Relaxed structures: In0.6875Ga0.3125As0.4375P0.5625/In0.4375Al0.1875Ga0.375As0.375P0.625 on InP(001)

Each layer is strained to the substrate's lattice, and an alloy is one quasirandom cell.

A superlattice of the two layers (Al4As22Ga15In29P26), relaxed in r2SCAN:
96
Lattice="8.3226 0 0 0 8.3226 0 0 0 33.9324" pbc="T T T"
In 8.321 4.201 0.71
In 4.15 8.303 0.739
In 4.168 4.154 0.778
In 0.012 8.262 0.752
P 2.059 4.158 2.16
P 2.086 8.312 2.21
As 6.271 4.262 2.319
As 6.235 8.2 2.333
In 2.05 2.101 3.627
In 2.1 6.207 3.644
In 6.276 2.081 3.766
Ga 6.217 6.218 3.779
P 4.224 6.135 5.07
As 4.114 2.189 5.2
As 8.265 6.236 5.164
As 0.056 2.081 5.306
Ga 4.152 4.256 6.524
In 4.107 8.239 6.498
Ga 0.014 4.207 6.585
Ga 0.062 8.274 6.569
P 6.226 4.191 7.781
P 2.097 4.293 7.848
P 2 8.199 7.935
As 6.325 8.315 7.87
In 2.099 2.105 9.233
In 6.205 2.156 9.294
Ga 2.064 6.224 9.272
In 6.253 6.188 9.343
P 4.033 6.247 10.631
P 4.139 2.082 10.748
P 0.125 6.212 10.66
As 0.005 2.104 10.787
In 4.095 4.203 12.144
In 0.062 4.248 12.248
In 0.042 8.232 12.198
In 4.117 8.286 12.17
P 2.112 4.184 13.698
As 6.209 4.29 13.689
As 6.239 8.202 13.731
P 2.084 8.309 13.688
In 2.075 2.088 15.108
In 6.252 2.108 15.138
In 2.122 6.245 15.164
Ga 6.197 6.22 15.186
P 4.265 6.242 16.55
As 8.225 6.16 16.589
As 4.151 2.086 16.662
As 0.016 2.192 16.7
Ga 0.014 4.212 18.086
In 4.159 4.248 18.116
In 4.206 8.247 18.098
In 8.289 8.302 18.09
P 1.964 4.29 19.452
As 6.367 4.165 19.559
As 2.079 8.205 19.595
As 6.253 0.004 19.706
In 2.043 2.169 20.892
Ga 1.985 6.154 20.922
Ga 6.328 6.202 20.949
Al 6.281 2.125 20.966
P 4.256 2.208 22.2
As 4.163 6.119 22.169
P 8.232 2.092 22.322
P 8.314 6.224 22.291
In 4.18 0.039 23.552
Ga 4.209 4.12 23.58
Ga 8.282 4.16 23.575
Ga 8.32 8.319 23.555
P 2.084 4.142 24.729
P 1.977 0.018 24.841
P 6.243 4.153 24.918
As 6.358 0.007 25.05
Al 6.228 6.148 26.245
In 2.079 6.202 26.202
In 2.037 2.124 26.254
Al 6.275 2.178 26.303
P 4.256 6.216 27.537
P 4.25 2.102 27.557
P 8.228 2.223 27.68
As 8.22 6.106 27.663
In 8.261 0.039 29.007
In 4.233 8.31 28.978
Ga 8.318 4.124 29.108
In 4.169 4.17 29.051
P 1.989 4.218 30.415
As 2.088 8.243 30.451
As 6.24 0.019 30.634
As 6.329 4.127 30.567
Ga 2.014 6.179 31.771
In 2.069 2.116 31.886
Ga 6.302 6.219 31.874
Al 6.252 2.085 31.972
P 0.025 6.238 33.123
As 4.133 6.204 33.1
P 4.253 2.09 33.248
P 8.23 2.064 33.273
